Relaxed structures from a DFT study of the reaction O-MoCl4* + H2O + H2O → O-MoCl3(OH)* + HCl + H2O (co-reactant's ligand exchange; following O-H* + MoCl5 → O-MoCl4* + HCl; the grafted Mo is bonded to one O of the surface) on α-cristobalite SiO2(101) with 4.9 single silanols per nm²

They can include metastable forms and reference structures, such as a clean host or a free molecule. Learned potentials proposed many of the starting structures, and made any amorphous part.

A slab (Cl4H19MoO66Si32, net moment 1 μB), relaxed in r2SCAN+rVV10 with the first 40 atoms held:
122
Lattice="12.8567 0 0 -2.0524 12.6918 0 0 0 25" pbc="T T F"
H 7.08 2.814 6
H 3.353 5.987 6
H -0.375 9.16 6
H 8.755 12.333 6
H 1.73 0.184 6.474
H 10.859 3.357 6.474
H 7.132 6.53 6.474
H 3.405 9.703 6.474
O 5.86 1.102 7.332
O 2.133 4.275 7.332
O 11.262 7.448 7.332
O 7.535 10.621 7.332
Si 6.589 2.542 7.355
Si 2.862 5.715 7.355
Si -0.866 8.888 7.355
Si 8.264 12.061 7.355
Si 2.254 0.294 7.843
O 9.266 0.518 7.774
Si 11.383 3.467 7.843
O 5.539 3.691 7.774
Si 7.656 6.64 7.843
O 1.812 6.864 7.774
Si 3.929 9.813 7.843
O 10.942 10.037 7.774
O 0 2.816 7.898
O 9.129 5.989 7.898
O 5.402 9.162 7.898
O 1.675 12.335 7.898
Si 5.232 0.017 8.345
O 2.383 1.84 8.29
Si 1.505 3.19 8.345
O 11.512 5.013 8.29
Si 10.634 6.363 8.345
O 7.785 8.186 8.29
Si 6.907 9.536 8.345
O 4.058 11.358 8.29
O 7.806 2.577 8.414
O 4.078 5.75 8.414
O 0.351 8.923 8.414
O 9.48 12.096 8.414
Si 1.649 8.062 8.848
Si 10.775 11.24 8.843
Si 9.107 1.718 8.853
O 10.408 2.675 8.863
Si 5.378 4.892 8.855
O 6.68 5.848 8.863
O 2.948 9.024 8.867
O -0.769 12.185 8.867
O 5.255 0.638 9.841
O 1.542 3.838 9.818
O 10.645 7.007 9.826
O 6.947 10.164 9.828
O 8.934 1.131 10.347
O 1.442 7.468 10.336
O 10.533 10.673 10.332
O 5.19 4.325 10.356
O 0.163 2.115 11.223
Si 4.657 0.408 11.318
Si 0.904 3.555 11.267
O 9.268 5.326 11.282
Si 10.03 6.753 11.296
O 5.503 8.511 11.27
Si 6.317 9.911 11.287
O 1.825 11.669 11.307
O -0.146 4.725 11.627
O 5.309 11.126 11.626
O 3.629 1.585 11.7
O 9.011 7.943 11.68
Si 11.081 10.848 11.839
Si 9.459 1.336 11.868
Si 5.717 4.515 11.879
Si 1.975 7.607 11.856
O -0.302 10.17 11.917
O 3.458 7.012 12.018
O 10.936 0.712 12.07
O 7.184 3.875 12.059
O 9.579 2.898 12.242
O 2.088 9.185 12.249
Si 1.218 10.524 12.243
O 5.842 6.074 12.281
O -1.583 12.396 12.256
O 5.827 0.399 12.43
Si 12.478 1.083 12.354
O 2.08 3.596 12.372
Si 8.719 4.26 12.379
O 11.232 6.773 12.378
Si 4.982 7.434 12.369
O 7.481 9.915 12.403
O 8.425 0.56 12.839
Si 3.395 2.763 12.8
O 4.685 3.733 12.849
Si -0.347 5.867 12.763
O 0.962 6.82 12.829
Si 8.813 9.09 12.814
O 10.083 10.089 12.841
Si 5.114 12.24 12.781
O -0.19 1.773 13.817
O 1.297 11.123 13.802
O 8.83 4.878 13.871
O 5.197 8.023 13.865
H 4.918 8.922 14.074
H 0.671 1.653 14.24
O 3.005 2.157 14.249
H 9.712 5.061 14.215
O -0.699 5.174 14.189
O 4.925 11.421 14.167
H -0.377 4.278 14.335
O 8.683 8.486 14.307
H 7.895 7.968 14.497
H 3.621 1.64 14.782
H 4.427 11.809 14.896
Cl -0.394 9.12 15.213
Mo 1.069 10.92 15.567
Cl 2.798 9.436 16.014
Cl -0.723 12.337 15.951
Cl 2.526 12.676 16.188
H 10.916 9.529 17.068
O 0.682 10.515 17.681
O 11.035 9.918 17.949
H -0.297 10.329 17.868
H 1.195 9.76 17.994
H 10.467 10.695 17.95

A slab (Cl4H19MoO66Si32, net moment 1 μB), relaxed in r2SCAN+rVV10 with the first 40 atoms held:
122
Lattice="12.8567 0 0 -2.0524 12.6918 0 0 0 25" pbc="T T F"
H 7.08 2.814 6
H 3.353 5.987 6
H -0.375 9.16 6
H 8.755 12.333 6
H 1.73 0.184 6.474
H 10.859 3.357 6.474
H 7.132 6.53 6.474
H 3.405 9.703 6.474
O 5.86 1.102 7.332
O 2.133 4.275 7.332
O 11.262 7.448 7.332
O 7.535 10.621 7.332
Si 6.589 2.542 7.355
Si 2.862 5.715 7.355
Si -0.866 8.888 7.355
Si 8.264 12.061 7.355
Si 2.254 0.294 7.843
O 9.266 0.518 7.774
Si 11.383 3.467 7.843
O 5.539 3.691 7.774
Si 7.656 6.64 7.843
O 1.812 6.864 7.774
Si 3.929 9.813 7.843
O 10.942 10.037 7.774
O 0 2.816 7.898
O 9.129 5.989 7.898
O 5.402 9.162 7.898
O 1.675 12.335 7.898
Si 5.232 0.017 8.345
O 2.383 1.84 8.29
Si 1.505 3.19 8.345
O 11.512 5.013 8.29
Si 10.634 6.363 8.345
O 7.785 8.186 8.29
Si 6.907 9.536 8.345
O 4.058 11.358 8.29
O 7.806 2.577 8.414
O 4.078 5.75 8.414
O 0.351 8.923 8.414
O 9.48 12.096 8.414
Si 1.649 8.061 8.848
Si 10.775 11.24 8.844
Si 9.107 1.719 8.852
O 10.408 2.675 8.863
Si 5.378 4.892 8.854
O 6.679 5.848 8.863
O 2.947 9.024 8.867
O -0.769 12.184 8.867
O 5.254 0.636 9.842
O 1.547 3.838 9.818
O 10.647 7.008 9.825
O 6.946 10.166 9.826
O 8.926 1.133 10.345
O 1.447 7.466 10.336
O 10.533 10.674 10.335
O 5.192 4.321 10.353
O 0.154 2.127 11.22
Si 4.654 0.418 11.32
Si 0.904 3.561 11.267
O 9.26 5.337 11.281
Si 10.027 6.761 11.295
O 5.491 8.526 11.272
Si 6.314 9.922 11.286
O 1.81 11.685 11.32
O -0.139 4.74 11.62
O 5.311 11.143 11.621
O 3.634 1.604 11.696
O 9.012 7.956 11.671
Si 11.073 10.855 11.844
Si 9.455 1.343 11.863
Si 5.719 4.522 11.875
Si 1.975 7.615 11.857
O -0.311 10.174 11.932
O 3.456 7.021 12.035
O 10.929 0.713 12.055
O 7.184 3.879 12.064
O 9.582 2.907 12.23
O 2.087 9.197 12.236
Si 1.21 10.531 12.247
Si 12.469 1.091 12.348
O 5.848 6.085 12.26
O -1.591 12.405 12.252
O 5.822 0.405 12.435
O 2.075 3.6 12.378
Si 8.719 4.266 12.377
O 11.226 6.778 12.38
Si 4.984 7.441 12.369
O 7.478 9.924 12.4
O 8.42 0.577 12.841
Si 3.398 2.775 12.802
O 4.682 3.753 12.849
Si -0.348 5.875 12.76
O 0.954 6.84 12.834
Si 8.807 9.095 12.813
O 10.079 10.095 12.85
Si 5.114 12.251 12.78
O -0.212 1.791 13.807
O 1.282 11.098 13.819
O 8.837 4.877 13.871
O 5.223 8.015 13.866
H 4.927 8.905 14.095
H 9.721 5.057 14.212
O -0.697 5.174 14.184
O 4.932 11.425 14.162
H 0.613 1.605 14.276
O 3.027 2.166 14.254
H -0.373 4.277 14.323
O 8.669 8.478 14.299
H 7.875 7.965 14.479
H 3.648 1.647 14.775
H 4.456 11.807 14.907
Cl -0.364 9.077 15.504
Mo 1.093 10.855 15.58
Cl -0.749 12.326 15.802
Cl 2.834 9.388 15.91
Cl 2.519 12.62 16.282
H 10.805 10.988 17.442
O 0.78 10.645 17.756
H 10.818 9.521 17.854
H -0.196 10.522 17.991
O 11.083 10.397 18.158
H 1.112 11.402 18.252

A slab (Cl4H19MoO66Si32, net moment 1 μB), relaxed in r2SCAN+rVV10 with the first 40 atoms held:
122
Lattice="12.8567 0 0 -2.0524 12.6918 0 0 0 25" pbc="T T F"
H 7.08 2.814 6
H 3.353 5.987 6
H -0.375 9.16 6
H 8.755 12.333 6
H 1.73 0.184 6.474
H 10.859 3.357 6.474
H 7.132 6.53 6.474
H 3.405 9.703 6.474
O 5.86 1.102 7.332
O 2.133 4.275 7.332
O 11.262 7.448 7.332
O 7.535 10.621 7.332
Si 6.589 2.542 7.355
Si 2.862 5.715 7.355
Si -0.866 8.888 7.355
Si 8.264 12.061 7.355
Si 2.254 0.294 7.843
O 9.266 0.518 7.774
Si 11.383 3.467 7.843
O 5.539 3.691 7.774
Si 7.656 6.64 7.843
O 1.812 6.864 7.774
Si 3.929 9.813 7.843
O 10.942 10.037 7.774
O 0 2.816 7.898
O 9.129 5.989 7.898
O 5.402 9.162 7.898
O 1.675 12.335 7.898
Si 5.232 0.017 8.345
O 2.383 1.84 8.29
Si 1.505 3.19 8.345
O 11.512 5.013 8.29
Si 10.634 6.363 8.345
O 7.785 8.186 8.29
Si 6.907 9.536 8.345
O 4.058 11.358 8.29
O 7.806 2.577 8.414
O 4.078 5.75 8.414
O 0.351 8.923 8.414
O 9.48 12.096 8.414
Si 1.649 8.062 8.85
Si 10.774 11.24 8.844
Si 9.107 1.719 8.852
O 10.408 2.675 8.863
Si 5.378 4.892 8.853
O 6.679 5.848 8.863
O 2.947 9.025 8.867
O -0.769 12.184 8.867
O 5.252 0.628 9.846
O 1.545 3.835 9.82
O 10.65 7.008 9.825
O 6.947 10.169 9.824
O 8.93 1.132 10.344
O 1.455 7.475 10.343
O 10.524 10.676 10.333
O 5.189 4.318 10.35
O 0.171 2.12 11.235
Si 4.658 0.42 11.328
Si 0.911 3.56 11.273
O 9.269 5.334 11.285
Si 10.03 6.761 11.295
O 5.492 8.53 11.268
Si 6.315 9.925 11.283
O 1.808 11.691 11.348
O -0.133 4.736 11.629
O 5.314 11.147 11.616
O 3.643 1.611 11.697
O 9.012 7.954 11.666
Si 11.07 10.845 11.84
Si 9.465 1.341 11.861
Si 5.727 4.521 11.867
Si 1.979 7.622 11.866
O -0.315 10.159 11.909
O 7.19 3.871 12.045
O 3.461 7.03 12.047
O 10.94 0.71 12.05
O 9.59 2.905 12.229
O 5.858 6.085 12.245
O 2.085 9.203 12.255
Si 1.197 10.529 12.256
O -1.584 12.392 12.261
O 5.83 0.41 12.438
Si 12.479 1.08 12.356
O 2.086 3.605 12.381
Si 8.722 4.261 12.374
O 11.231 6.779 12.379
Si 4.995 7.44 12.365
O 7.48 9.927 12.396
O 8.433 0.574 12.838
Si 3.409 2.782 12.803
Si -0.345 5.877 12.764
O 0.956 6.843 12.837
Si 8.804 9.09 12.812
O 10.082 10.083 12.848
Si 5.123 12.254 12.779
O 4.694 3.759 12.851
O -0.207 1.769 13.82
O 1.203 11.1 13.832
O 8.816 4.865 13.872
O 5.252 8.01 13.863
H 4.908 8.879 14.104
H 9.689 5.086 14.217
O -0.692 5.183 14.19
O 4.947 11.441 14.17
H 0.617 1.589 14.292
O 3.046 2.17 14.256
H -0.375 4.286 14.335
O 8.654 8.467 14.291
H 7.828 8.015 14.487
H 3.686 1.68 14.783
H 4.372 11.799 14.858
Mo 1.044 10.941 15.603
Cl -0.515 9.258 15.66
Cl 2.776 9.319 15.725
Cl -0.624 12.468 16.023
Cl 2.632 12.616 16.206
H 3.814 10.003 17.816
O 1.045 10.647 17.786
H 0.555 9.855 18.036
H 1.97 10.58 18.186
O 3.485 10.42 18.627
H 3.901 11.288 18.642

A slab (Cl4H19MoO66Si32, net moment 1 μB), relaxed in r2SCAN+rVV10 with the first 40 atoms held:
122
Lattice="12.8567 0 0 -2.0524 12.6918 0 0 0 25" pbc="T T F"
H 7.08 2.814 6
H 3.353 5.987 6
H -0.375 9.16 6
H 8.755 12.333 6
H 1.73 0.184 6.474
H 10.859 3.357 6.474
H 7.132 6.53 6.474
H 3.405 9.703 6.474
O 5.86 1.102 7.332
O 2.133 4.275 7.332
O 11.262 7.448 7.332
O 7.535 10.621 7.332
Si 6.589 2.542 7.355
Si 2.862 5.715 7.355
Si -0.866 8.888 7.355
Si 8.264 12.061 7.355
Si 2.254 0.294 7.843
O 9.266 0.518 7.774
Si 11.383 3.467 7.843
O 5.539 3.691 7.774
Si 7.656 6.64 7.843
O 1.812 6.864 7.774
Si 3.929 9.813 7.843
O 10.942 10.037 7.774
O 0 2.816 7.898
O 9.129 5.989 7.898
O 5.402 9.162 7.898
O 1.675 12.335 7.898
Si 5.232 0.017 8.345
O 2.383 1.84 8.29
Si 1.505 3.19 8.345
O 11.512 5.013 8.29
Si 10.634 6.363 8.345
O 7.785 8.186 8.29
Si 6.907 9.536 8.345
O 4.058 11.358 8.29
O 7.806 2.577 8.414
O 4.078 5.75 8.414
O 0.351 8.923 8.414
O 9.48 12.096 8.414
Si 1.649 8.062 8.848
Si 10.775 11.24 8.843
Si 9.107 1.718 8.853
O 10.408 2.675 8.863
Si 5.378 4.892 8.855
O 6.68 5.848 8.864
O 2.948 9.024 8.868
O -0.769 12.185 8.867
O 5.256 0.638 9.841
O 1.542 3.838 9.819
O 10.646 7.007 9.825
O 6.948 10.164 9.827
O 8.934 1.131 10.347
O 1.443 7.469 10.336
O 10.532 10.672 10.332
O 5.19 4.325 10.355
O 0.163 2.115 11.225
Si 4.658 0.408 11.317
Si 0.904 3.555 11.268
O 9.27 5.325 11.282
Si 10.03 6.753 11.296
O 5.504 8.51 11.269
Si 6.318 9.911 11.287
O 1.824 11.669 11.306
O -0.145 4.725 11.63
O 5.309 11.125 11.626
O 3.629 1.585 11.699
O 9.01 7.942 11.679
Si 11.08 10.846 11.838
Si 9.459 1.335 11.868
Si 5.718 4.515 11.878
Si 1.976 7.608 11.856
O -0.303 10.168 11.914
O 3.459 7.013 12.019
O 10.936 0.71 12.069
O 7.185 3.875 12.058
O 9.579 2.897 12.242
O 2.089 9.186 12.249
Si 1.216 10.524 12.24
O 5.843 6.074 12.28
O -1.583 12.395 12.256
O 5.827 0.397 12.431
Si 12.478 1.081 12.355
O 2.08 3.595 12.373
Si 8.72 4.26 12.378
O 11.232 6.775 12.377
Si 4.983 7.434 12.369
O 7.481 9.914 12.402
O 8.425 0.56 12.839
Si 3.396 2.762 12.799
O 4.686 3.733 12.849
Si -0.346 5.869 12.763
O 0.963 6.822 12.83
Si 8.812 9.088 12.814
O 10.083 10.087 12.841
Si 5.114 12.239 12.781
O -0.191 1.769 13.819
O 1.291 11.122 13.801
O 8.831 4.878 13.871
O 5.2 8.023 13.864
H 4.922 8.923 14.073
H 0.671 1.649 14.24
O 3.009 2.155 14.249
H 9.714 5.059 14.214
O -0.701 5.181 14.191
O 4.926 11.42 14.167
H -0.367 4.291 14.347
O 8.682 8.483 14.306
H 7.895 7.962 14.493
H 3.629 1.641 14.78
H 4.424 11.806 14.895
Cl -0.404 9.123 15.214
Mo 1.069 10.914 15.565
Cl 2.798 9.422 15.991
Cl -0.714 12.338 15.967
Cl 2.533 12.663 16.19
H 10.915 9.526 17.104
O 0.698 10.498 17.678
H -0.282 10.316 17.873
H 10.529 10.751 17.928
H 1.211 9.739 17.981
O 11.05 9.942 17.969

A slab (Cl3H16MoO65Si32, net moment 1 μB), relaxed in r2SCAN+rVV10 with the first 40 atoms held:
117
Lattice="12.8567 0 0 -2.0524 12.6918 0 0 0 25" pbc="T T F"
H 7.08 2.814 6
H 3.353 5.987 6
H -0.375 9.16 6
H 8.755 12.333 6
H 1.73 0.184 6.474
H 10.859 3.357 6.474
H 7.132 6.53 6.474
H 3.405 9.703 6.474
O 5.86 1.102 7.332
O 2.133 4.275 7.332
O 11.262 7.448 7.332
O 7.535 10.621 7.332
Si 6.589 2.542 7.355
Si 2.862 5.715 7.355
Si -0.866 8.888 7.355
Si 8.264 12.061 7.355
Si 2.254 0.294 7.843
O 9.266 0.518 7.774
Si 11.383 3.467 7.843
O 5.539 3.691 7.774
Si 7.656 6.64 7.843
O 1.812 6.864 7.774
Si 3.929 9.813 7.843
O 10.942 10.037 7.774
O 0 2.816 7.898
O 9.129 5.989 7.898
O 5.402 9.162 7.898
O 1.675 12.335 7.898
Si 5.232 0.017 8.345
O 2.383 1.84 8.29
Si 1.505 3.19 8.345
O 11.512 5.013 8.29
Si 10.634 6.363 8.345
O 7.785 8.186 8.29
Si 6.907 9.536 8.345
O 4.058 11.358 8.29
O 7.806 2.577 8.414
O 4.078 5.75 8.414
O 0.351 8.923 8.414
O 9.48 12.096 8.414
Si 1.647 8.064 8.847
Si 10.776 11.239 8.844
Si 9.108 1.719 8.855
O 10.409 2.675 8.863
Si 5.377 4.894 8.859
O 6.681 5.847 8.863
O 2.95 9.021 8.868
O -0.77 12.186 8.867
O 5.249 0.627 9.846
O 1.538 3.839 9.817
O 10.649 7.009 9.823
O 6.967 10.149 9.83
O 1.414 7.489 10.338
O 10.542 10.667 10.334
O 8.939 1.143 10.355
O 5.184 4.35 10.369
O 0.151 2.11 11.215
Si 4.647 0.391 11.321
Si 0.889 3.551 11.261
O 9.253 5.323 11.259
Si 10.017 6.75 11.283
O 5.494 8.508 11.274
Si 6.321 9.901 11.281
O 1.803 11.658 11.313
O -0.163 4.719 11.621
O 5.316 11.13 11.576
O 3.628 1.578 11.701
O 8.994 7.941 11.653
Si 11.065 10.845 11.849
Si 9.445 1.349 11.883
Si 5.689 4.538 11.901
Si 1.945 7.614 11.858
O 3.426 7.009 11.987
O -0.321 10.17 11.969
O 10.923 0.737 12.105
O 7.161 3.912 12.085
O 9.545 2.911 12.267
O 5.792 6.092 12.337
O 2.061 9.184 12.29
Si 1.201 10.534 12.282
O -1.605 12.396 12.257
O 5.818 0.365 12.433
Si 12.473 1.09 12.362
O 2.061 3.585 12.37
Si 8.701 4.284 12.381
O 11.209 6.765 12.375
Si 4.932 7.458 12.378
O 7.463 9.895 12.418
O 8.407 0.559 12.839
Si 3.378 2.754 12.797
Si -0.37 5.858 12.757
O 0.937 6.813 12.826
Si 8.802 9.066 12.811
O 10.056 10.089 12.841
Si 5.118 12.216 12.755
O 4.661 3.732 12.856
O -0.162 1.78 13.82
O 1.283 11.179 13.822
O 8.836 4.944 13.856
O 5.033 8.094 13.865
H 5.025 9.053 13.99
O 4.959 11.322 14.101
H 0.736 1.746 14.179
O 2.975 2.138 14.242
H 9.726 5.066 14.21
O -0.727 5.167 14.183
H -0.396 4.277 14.344
O 8.707 8.423 14.284
H 8.123 7.672 14.421
H 3.619 1.648 14.773
H 4.642 11.732 14.915
Cl 0.502 8.816 15.585
Mo 1.538 10.874 15.58
Cl 4.862 0.147 15.969
O 3.056 9.99 16.217
H 2.968 9.025 16.253
Cl -0.031 11.677 16.988

A slab (Cl3H16MoO65Si32, net moment 1 μB), relaxed in r2SCAN+rVV10 with the first 40 atoms held:
117
Lattice="12.8567 0 0 -2.0524 12.6918 0 0 0 25" pbc="T T F"
H 7.08 2.814 6
H 3.353 5.987 6
H -0.375 9.16 6
H 8.755 12.333 6
H 1.73 0.184 6.474
H 10.859 3.357 6.474
H 7.132 6.53 6.474
H 3.405 9.703 6.474
O 5.86 1.102 7.332
O 2.133 4.275 7.332
O 11.262 7.448 7.332
O 7.535 10.621 7.332
Si 6.589 2.542 7.355
Si 2.862 5.715 7.355
Si -0.866 8.888 7.355
Si 8.264 12.061 7.355
Si 2.254 0.294 7.843
O 9.266 0.518 7.774
Si 11.383 3.467 7.843
O 5.539 3.691 7.774
Si 7.656 6.64 7.843
O 1.812 6.864 7.774
Si 3.929 9.813 7.843
O 10.942 10.037 7.774
O 0 2.816 7.898
O 9.129 5.989 7.898
O 5.402 9.162 7.898
O 1.675 12.335 7.898
Si 5.232 0.017 8.345
O 2.383 1.84 8.29
Si 1.505 3.19 8.345
O 11.512 5.013 8.29
Si 10.634 6.363 8.345
O 7.785 8.186 8.29
Si 6.907 9.536 8.345
O 4.058 11.358 8.29
O 7.806 2.577 8.414
O 4.078 5.75 8.414
O 0.351 8.923 8.414
O 9.48 12.096 8.414
Si 1.647 8.064 8.848
Si 10.775 11.24 8.844
Si 9.108 1.718 8.855
O 10.408 2.675 8.863
Si 5.377 4.893 8.858
O 6.681 5.847 8.864
O 2.95 9.02 8.868
O -0.77 12.186 8.867
O 5.255 0.638 9.841
O 1.538 3.834 9.819
O 10.653 7.005 9.824
O 6.961 10.15 9.832
O 1.416 7.492 10.341
O 10.535 10.67 10.332
O 8.939 1.14 10.354
O 5.183 4.34 10.363
O 0.144 2.109 11.22
Si 4.647 0.386 11.311
Si 0.89 3.546 11.263
O 9.259 5.314 11.257
Si 10.021 6.742 11.285
O 5.5 8.496 11.27
Si 6.322 9.892 11.286
O 1.816 11.645 11.272
O -0.154 4.721 11.622
O 5.314 11.113 11.601
O 3.617 1.561 11.7
O 8.997 7.931 11.654
Si 11.065 10.843 11.845
Si 9.442 1.341 11.884
Si 5.691 4.524 11.894
Si 1.947 7.617 11.862
O -0.317 10.17 11.946
O 3.428 7.012 11.992
O 10.92 0.726 12.106
O 7.165 3.9 12.077
O 9.548 2.902 12.271
O 5.793 6.077 12.328
O 2.061 9.187 12.296
Si 1.204 10.538 12.255
O -1.605 12.392 12.262
O 5.812 0.36 12.428
Si 12.469 1.085 12.365
O 2.063 3.574 12.371
Si 8.704 4.275 12.378
O 11.211 6.758 12.379
Si 4.94 7.447 12.376
O 7.469 9.885 12.419
O 8.402 0.552 12.838
Si 3.379 2.741 12.796
O 4.666 3.713 12.849
Si -0.364 5.857 12.761
O 0.938 6.82 12.834
Si 8.809 9.059 12.812
O 10.063 10.081 12.837
Si 5.108 12.211 12.766
O -0.17 1.775 13.824
O 1.282 11.229 13.774
O 8.832 4.938 13.853
O 5.07 8.068 13.865
H 5.011 9.02 14.011
O 4.93 11.351 14.131
H 0.72 1.72 14.199
O 2.982 2.13 14.244
H 9.721 5.059 14.21
O -0.712 5.157 14.185
H -0.401 4.256 14.326
O 8.719 8.417 14.286
H 8.129 7.671 14.427
H 3.633 1.664 14.788
H 4.541 11.776 14.907
Cl -0.117 9.158 15.5
Mo 1.236 11.024 15.561
Cl 4.796 0.109 16.015
H 2.232 9.037 16.535
O 2.489 9.968 16.455
Cl -0.366 12.166 16.67

A slab (Cl3H16MoO65Si32, net moment 1 μB), relaxed in r2SCAN+rVV10 with the first 40 atoms held:
117
Lattice="12.8567 0 0 -2.0524 12.6918 0 0 0 25" pbc="T T F"
H 7.08 2.814 6
H 3.353 5.987 6
H -0.375 9.16 6
H 8.755 12.333 6
H 1.73 0.184 6.474
H 10.859 3.357 6.474
H 7.132 6.53 6.474
H 3.405 9.703 6.474
O 5.86 1.102 7.332
O 2.133 4.275 7.332
O 11.262 7.448 7.332
O 7.535 10.621 7.332
Si 6.589 2.542 7.355
Si 2.862 5.715 7.355
Si -0.866 8.888 7.355
Si 8.264 12.061 7.355
Si 2.254 0.294 7.843
O 9.266 0.518 7.774
Si 11.383 3.467 7.843
O 5.539 3.691 7.774
Si 7.656 6.64 7.843
O 1.812 6.864 7.774
Si 3.929 9.813 7.843
O 10.942 10.037 7.774
O 0 2.816 7.898
O 9.129 5.989 7.898
O 5.402 9.162 7.898
O 1.675 12.335 7.898
Si 5.232 0.017 8.345
O 2.383 1.84 8.29
Si 1.505 3.19 8.345
O 11.512 5.013 8.29
Si 10.634 6.363 8.345
O 7.785 8.186 8.29
Si 6.907 9.536 8.345
O 4.058 11.358 8.29
O 7.806 2.577 8.414
O 4.078 5.75 8.414
O 0.351 8.923 8.414
O 9.48 12.096 8.414
Si 9.112 1.722 8.846
Si 1.65 8.064 8.848
Si 10.771 11.238 8.847
O 10.409 2.681 8.86
Si 5.378 4.892 8.856
O 6.679 5.849 8.862
O 2.949 9.024 8.868
O -0.77 12.18 8.868
O 1.537 3.84 9.817
O 10.681 7.024 9.812
O 6.911 10.157 9.833
O 5.25 0.593 9.863
O 8.963 1.147 10.34
O 1.451 7.476 10.339
O 10.493 10.668 10.331
O 5.198 4.321 10.357
O 0.206 2.08 11.227
O 9.211 5.348 11.178
Si 10.008 6.752 11.247
Si 0.905 3.539 11.266
O 5.475 8.545 11.335
Si 6.284 9.951 11.305
Si 4.654 0.386 11.35
O 1.76 11.68 11.372
O -0.174 4.686 11.625
O 8.992 7.95 11.6
O 3.654 1.605 11.694
O 5.309 11.184 11.652
Si 11.03 10.812 11.845
Si 9.475 1.394 11.858
Si 5.71 4.533 11.884
Si 1.938 7.619 11.873
O -0.358 10.125 11.899
O 10.94 0.759 12.1
O 7.183 3.913 12.096
O 3.419 7.034 12.088
O 9.609 2.966 12.204
Si 8.727 4.309 12.331
O 5.823 6.101 12.255
O 2.031 9.193 12.287
Si 1.139 10.523 12.282
O -1.624 12.353 12.279
Si 12.494 1.073 12.372
O 2.083 3.609 12.368
O 11.17 6.73 12.371
Si 4.946 7.448 12.404
O 7.475 9.947 12.394
O 5.795 0.347 12.49
Si -0.392 5.838 12.745
O 8.404 0.682 12.809
Si 3.399 2.771 12.795
O 0.904 6.806 12.803
Si 8.759 9.048 12.769
Si 5.154 12.294 12.837
O 4.678 3.757 12.858
O 10.05 10.027 12.855
O -0.134 1.762 13.828
O 8.939 5.013 13.786
O 5.023 8.044 13.919
O 1.105 11.094 13.857
H 0.767 1.738 14.18
O 2.987 2.15 14.235
H 9.828 4.944 14.161
O -0.755 5.161 14.178
O 8.411 8.313 14.171
H 8.705 7.402 14.287
H 5.904 8.253 14.256
O 5.235 11.668 14.301
H -0.36 4.308 14.386
H 4.58 11.093 14.725
H 3.601 1.611 14.751
H 3.564 9.104 15.369
Mo 1.666 10.681 15.515
Cl 1.092 8.45 15.564
O 3.447 10.049 15.57
Cl 4.677 0.041 16.067
Cl 0.179 11.015 17.198

A slab (Cl3H16MoO65Si32, net moment 1 μB), relaxed in r2SCAN+rVV10 with the first 40 atoms held:
117
Lattice="12.8567 0 0 -2.0524 12.6918 0 0 0 25" pbc="T T F"
H 7.08 2.814 6
H 3.353 5.987 6
H -0.375 9.16 6
H 8.755 12.333 6
H 1.73 0.184 6.474
H 10.859 3.357 6.474
H 7.132 6.53 6.474
H 3.405 9.703 6.474
O 5.86 1.102 7.332
O 2.133 4.275 7.332
O 11.262 7.448 7.332
O 7.535 10.621 7.332
Si 6.589 2.542 7.355
Si 2.862 5.715 7.355
Si -0.866 8.888 7.355
Si 8.264 12.061 7.355
Si 2.254 0.294 7.843
O 9.266 0.518 7.774
Si 11.383 3.467 7.843
O 5.539 3.691 7.774
Si 7.656 6.64 7.843
O 1.812 6.864 7.774
Si 3.929 9.813 7.843
O 10.942 10.037 7.774
O 0 2.816 7.898
O 9.129 5.989 7.898
O 5.402 9.162 7.898
O 1.675 12.335 7.898
Si 5.232 0.017 8.345
O 2.383 1.84 8.29
Si 1.505 3.19 8.345
O 11.512 5.013 8.29
Si 10.634 6.363 8.345
O 7.785 8.186 8.29
Si 6.907 9.536 8.345
O 4.058 11.358 8.29
O 7.806 2.577 8.414
O 4.078 5.75 8.414
O 0.351 8.923 8.414
O 9.48 12.096 8.414
Si 1.648 8.064 8.849
Si 10.775 11.24 8.844
Si 9.107 1.718 8.855
O 10.408 2.675 8.863
Si 5.377 4.893 8.856
O 6.68 5.847 8.864
O 2.95 9.022 8.867
O -0.77 12.186 8.867
O 5.256 0.64 9.84
O 1.535 3.832 9.821
O 10.648 7.003 9.826
O 6.958 10.16 9.828
O 1.431 7.491 10.344
O 10.537 10.669 10.332
O 8.935 1.133 10.351
O 5.181 4.333 10.359
O 0.152 2.11 11.234
Si 4.653 0.391 11.311
Si 0.897 3.548 11.271
O 9.275 5.312 11.279
Si 10.027 6.745 11.293
O 5.512 8.493 11.258
Si 6.322 9.896 11.281
O 1.824 11.649 11.278
O -0.144 4.724 11.635
O 5.304 11.106 11.607
O 3.621 1.565 11.7
O 9.001 7.932 11.665
Si 11.074 10.838 11.843
Si 9.449 1.329 11.877
Si 5.705 4.514 11.884
Si 1.964 7.621 11.864
O -0.306 10.167 11.935
O 3.445 7.02 12.009
O 10.927 0.71 12.086
O 7.176 3.882 12.053
O 9.56 2.89 12.263
O 5.815 6.069 12.309
O 2.075 9.191 12.296
Si 1.212 10.539 12.255
O -1.595 12.386 12.263
O 5.82 0.371 12.426
Si 12.471 1.075 12.366
O 2.075 3.58 12.374
Si 8.71 4.26 12.382
O 11.226 6.771 12.378
Si 4.968 7.439 12.368
O 7.474 9.898 12.408
O 8.413 0.539 12.836
Si 3.39 2.744 12.798
O 4.68 3.713 12.848
Si -0.352 5.868 12.767
O 0.953 6.828 12.837
Si 8.808 9.068 12.813
O 10.077 10.071 12.837
Si 5.109 12.212 12.768
O -0.187 1.754 13.832
O 1.28 11.223 13.777
O 8.807 4.892 13.868
O 5.149 8.057 13.856
H 5.01 9 14.011
O 4.92 11.362 14.138
H 0.689 1.674 14.232
O 3.003 2.135 14.248
H 9.683 5.075 14.228
O -0.703 5.185 14.197
O 8.691 8.446 14.294
H -0.374 4.295 14.361
H 7.934 7.886 14.489
H 3.658 1.677 14.793
H 4.504 11.789 14.899
Cl -0.378 9.317 15.446
Mo 1.097 11.085 15.562
Cl 4.752 0.08 16.038
Cl -0.489 12.369 16.531
O 2.193 9.984 16.594
H 1.855 9.082 16.7
